Relaxed surfaces of KRb2Ag9Au6 (Pnma)

Miller indices refer to the conventional cell with roughly a = 14.2 Å, b = 17.3 Å, c = 7.3 Å. A slab's termination, or an adsorbate's site, needn't be the most stable one. Unless it was free, the lattice is the bulk crystal's, which may come from another functional.

A (100) slab (36 Ag, 24 Au, 4 K and 8 Rb atoms), relaxed in r2SCAN with the first 24 atoms held:
72
Lattice="7.2144 0 0 0 16.6857 0 0 0 29.2628" pbc="T T F"
Au 0.344 1.402 12.196
Au 0.344 6.941 12.196
Au 0.337 12.514 12.18
Ag 4.732 1.39 12.331
Ag 4.732 6.953 12.331
Ag 4.71 12.514 12.313
Ag 2.453 -0.001 13.305
Ag 2.44 2.785 13.321
Ag 2.44 5.557 13.321
Ag 2.453 8.344 13.305
Ag 2.432 11.12 13.311
Ag 2.432 13.908 13.311
K 6.134 4.171 14.038
Rb 6.23 9.753 14.168
Rb 6.23 15.276 14.168
Au 4.121 1.393 15.095
Au 4.121 6.95 15.095
Au 4.066 12.514 15.102
Au 3.148 4.171 15.616
Au 3.093 9.736 15.624
Au 3.093 15.293 15.624
Rb 0.984 1.41 16.55
Rb 0.984 6.933 16.55
K 1.08 12.514 16.68
Au 7.073 1.39 8.16
Au 7.073 6.953 8.16
Au 7.163 12.514 8.174
Au 0.111 4.171 8.316
Au 0.177 9.729 8.343
Au 0.177 15.299 8.343
Rb 2.96 1.361 9.073
Rb 2.96 6.981 9.073
K 2.811 12.514 9.419
Ag 6.051 2.788 10.324
Ag 6.051 5.555 10.324
Ag 6.062 8.352 10.327
Ag 6.048 11.122 10.299
Ag 6.048 13.906 10.299
Ag 6.062 16.676 10.327
Ag 1.149 4.171 11.194
Ag 1.162 9.728 11.176
Ag 1.162 15.3 11.176
Au 3.943 4.171 11.408
Au 3.957 9.741 11.411
Au 3.957 15.288 11.411
Ag 4.774 0 17.401
Ag 4.793 2.779 17.393
Ag 4.793 5.564 17.393
Ag 4.774 8.343 17.401
Ag 4.787 11.127 17.383
Ag 4.787 13.901 17.383
Ag 2.506 4.171 18.375
Ag 2.51 9.743 18.381
Ag 2.51 15.286 18.381
Au 6.858 9.74 18.548
Au 6.858 15.288 18.548
Au 6.848 4.171 18.586
Au 3.351 1.401 19.393
Ag 6.166 1.391 19.427
Au 3.351 6.942 19.393
Ag 6.166 6.951 19.427
Au 3.356 12.514 19.39
Ag 6.178 12.514 19.401
Ag 1.172 0.018 20.373
Ag 1.174 2.763 20.393
Ag 1.174 5.58 20.393
Ag 1.172 8.325 20.373
Ag 1.173 11.144 20.385
Ag 1.173 13.885 20.385
K 4.661 4.171 21.053
Rb 4.712 9.726 21.248
Rb 4.712 15.303 21.248

A (100) slab (36 Ag, 24 Au, 4 K and 8 Rb atoms), relaxed in r2SCAN with the first 29 atoms held:
72
Lattice="7.2144 0 0 0 16.6857 0 0 0 30.1968" pbc="T T F"
Ag 2.453 -0.001 12.783
Ag 2.44 2.785 12.799
Ag 2.44 5.557 12.799
Ag 2.453 8.344 12.783
Ag 2.432 11.12 12.789
Ag 2.432 13.908 12.789
K 6.134 4.171 13.517
Rb 6.23 9.753 13.647
Rb 6.23 15.276 13.647
Au 4.121 1.393 14.573
Au 4.121 6.95 14.573
Au 4.066 12.514 14.581
Au 3.148 4.171 15.095
Au 3.093 9.736 15.102
Au 3.093 15.293 15.102
Rb 0.984 1.41 16.029
Rb 0.984 6.933 16.029
K 1.08 12.514 16.159
Ag 4.761 0.001 16.892
Ag 4.783 2.778 16.886
Ag 4.783 5.565 16.886
Ag 4.761 8.342 16.892
Ag 4.774 11.128 16.876
Ag 4.774 13.9 16.876
Ag 2.504 4.171 17.884
Ag 2.482 9.733 17.866
Ag 2.482 15.295 17.866
Au 6.87 9.744 18.001
Au 6.87 15.284 18.001
Au 0.428 4.171 8.044
Rb 2.515 1.416 8.848
Rb 2.515 6.927 8.848
K 2.563 12.514 9.12
Ag 6.028 2.765 9.769
Ag 6.028 5.577 9.769
Ag 6.037 8.377 9.832
Ag 6.044 11.113 9.8
Ag 6.044 13.916 9.8
Ag 6.037 16.651 9.832
Ag 1.081 4.171 10.779
Au 3.901 4.171 10.831
Ag 1.049 9.732 10.769
Au 3.858 9.753 10.786
Ag 1.049 15.296 10.769
Au 3.858 15.276 10.786
Au 0.381 1.4 11.617
Au 0.381 6.943 11.617
Au 0.381 12.514 11.6
Ag 4.714 1.424 11.802
Ag 4.714 6.919 11.802
Ag 4.714 12.514 11.819
Au 6.832 4.171 18.076
Au 3.271 1.432 18.813
Au 3.271 6.911 18.813
Au 3.287 12.514 18.778
Ag 6.064 1.382 18.985
Ag 6.064 6.96 18.985
Ag 6.104 12.514 18.954
Ag 1.122 2.78 19.942
Ag 1.122 5.563 19.942
Ag 1.208 8.354 19.866
Ag 1.173 11.135 19.86
Ag 1.173 13.893 19.86
Ag 1.208 16.675 19.866
K 4.736 4.171 20.771
Rb 4.336 9.774 21.065
Rb 4.336 15.255 21.065
Au 6.834 1.188 21.688
Au 6.834 7.155 21.688
Au 0.038 12.514 21.947
Au 0.233 9.814 22.093
Au 0.233 15.214 22.093

A (010) slab (36 Ag, 24 Au, 4 K and 8 Rb atoms), relaxed in r2SCAN:
72
Lattice="7.2144 0 0 0 14.2893 0 0 0 32.5843" pbc="T T F"
Ag 2.527 5.059 8.093
Ag 1.081 12.203 8.093
Rb 6.168 6.035 9.175
Rb 4.654 13.179 9.175
Au 0.685 0.303 9.39
Ag 1.197 2.976 9.403
Au 2.922 7.447 9.39
Ag 2.41 10.12 9.403
Au 3.966 3.11 9.501
Au 6.855 10.255 9.501
Ag 6.125 2.017 10.658
Ag 4.697 9.162 10.658
Ag 2.417 5.106 10.777
Ag 1.19 12.251 10.777
Au 0.334 3.97 12.116
Ag 4.732 4.082 12.099
Au 4.099 6.881 12.125
Au 3.273 11.115 12.116
Ag 6.089 11.227 12.099
Au 6.723 14.025 12.125
K 2.553 1.292 12.156
K 1.054 8.436 12.156
Ag 6.062 2.04 13.488
Ag 2.448 5.09 13.523
Ag 4.76 9.185 13.488
Ag 1.159 12.234 13.523
Au 0.512 0.264 14.9
Ag 1.13 3.024 14.899
Au 3.96 3.156 14.875
Rb 6.227 5.946 14.892
Au 3.095 7.408 14.9
Ag 2.477 10.169 14.899
Au 6.861 10.301 14.875
Rb 4.594 13.091 14.892
Ag 6.069 2.064 16.289
Ag 2.461 5.081 16.295
Ag 4.753 9.208 16.289
Ag 1.146 12.226 16.295
Rb 2.62 1.199 17.692
Au 0.353 3.988 17.709
Ag 4.737 4.12 17.685
Au 4.119 6.881 17.684
Rb 0.987 8.343 17.692
Au 3.254 11.133 17.709
Ag 6.084 11.265 17.685
Au 6.702 14.026 17.684
Ag 6.056 2.055 19.061
Ag 2.454 5.104 19.096
Ag 4.766 9.2 19.061
Ag 1.153 12.249 19.096
K 6.16 5.853 20.428
K 4.661 12.998 20.428
Au 0.492 0.264 20.459
Ag 1.125 3.063 20.485
Au 3.941 3.175 20.468
Au 3.116 7.409 20.459
Ag 2.482 10.207 20.485
Au 6.88 10.319 20.468
Ag 6.024 2.038 21.808
Ag 4.797 9.183 21.808
Ag 2.518 5.127 21.926
Ag 1.09 12.272 21.926
Au 0.359 4.035 23.083
Au 3.248 11.179 23.083
Ag 4.804 4.169 23.182
Au 4.292 6.842 23.195
Ag 6.018 11.314 23.182
Au 6.529 13.987 23.195
Rb 2.561 1.11 23.409
Rb 1.047 8.255 23.409
Ag 6.134 2.086 24.491
Ag 4.688 9.231 24.491

A (110) slab (36 Ag, 24 Au, 4 K and 8 Rb atoms), relaxed in r2SCAN:
72
Lattice="7.2144 0 0 0 21.9681 0 0 0 27.1438" pbc="T T F"
Au 4.016 1.242 8.091
Ag 4.688 3.833 8.698
Rb 6.131 20.422 8.732
Au 6.882 5.375 8.817
Ag 2.461 5.511 8.757
Ag 6.122 14.951 9.021
K 1.04 2.301 9.139
Ag 0.876 7.828 9.239
Ag 2.386 18.971 9.39
Au 0.284 17.241 9.513
Ag 4.724 17.22 9.59
Au 6.776 10.129 9.837
Au 3.116 21.465 10.121
Ag 4.761 1.756 10.646
Ag 6.129 12.705 10.559
Ag 1.126 14.486 10.552
Au 3.962 14.5 10.613
Rb 4.67 7.453 10.725
Rb 2.653 11.211 10.717
Au 3.248 4.055 11.111
Ag 2.468 16.844 11.147
Ag 1.181 5.874 11.167
Ag 6.093 4.127 11.263
Au 4.164 19.078 11.566
Au 0.602 8.444 11.957
Ag 2.473 1.313 12.234
Au 6.884 1.446 12.33
Ag 4.766 21.628 12.435
Ag 6.097 10.659 12.458
K 6.157 16.266 12.618
Rb 0.951 19.985 12.64
Ag 1.194 3.731 12.925
Au 0.379 12.968 12.971
Ag 2.492 14.757 12.982
Ag 4.776 13.04 13.063
Au 6.724 5.919 13.374
Au 3.117 17.317 13.77
Ag 1.169 10.196 14.081
Ag 6.099 8.479 14.161
Au 3.986 10.269 14.173
Ag 4.801 19.505 14.218
Rb 4.558 3.252 14.504
K 2.55 6.971 14.526
Ag 1.159 1.608 14.709
Ag 2.489 12.577 14.686
Au 3.277 21.791 14.814
Ag 6.08 21.924 14.91
Au 4.209 14.792 15.187
Au 0.556 4.158 15.578
Ag 2.486 19.11 15.881
Ag 6.075 6.392 15.997
Ag 4.789 17.362 15.977
Au 6.855 19.182 16.032
Rb 6.26 12.025 16.427
Rb 1.062 15.784 16.419
Au 0.355 8.737 16.531
Ag 1.154 21.48 16.497
Ag 4.733 8.751 16.592
Ag 2.522 10.532 16.585
Au 6.723 1.772 17.023
Au 3.169 13.107 17.307
Ag 1.116 6.017 17.554
Au 3.891 5.996 17.631
Ag 5.994 4.265 17.754
Ag 4.483 15.408 17.905
K 4.647 20.936 18.005
Ag 2.515 8.286 18.123
Au 3.274 17.862 18.326
Rb 2.524 2.814 18.411
Ag 6.068 17.726 18.387
Ag 1.081 19.404 18.446
Au 0.409 0.026 19.053
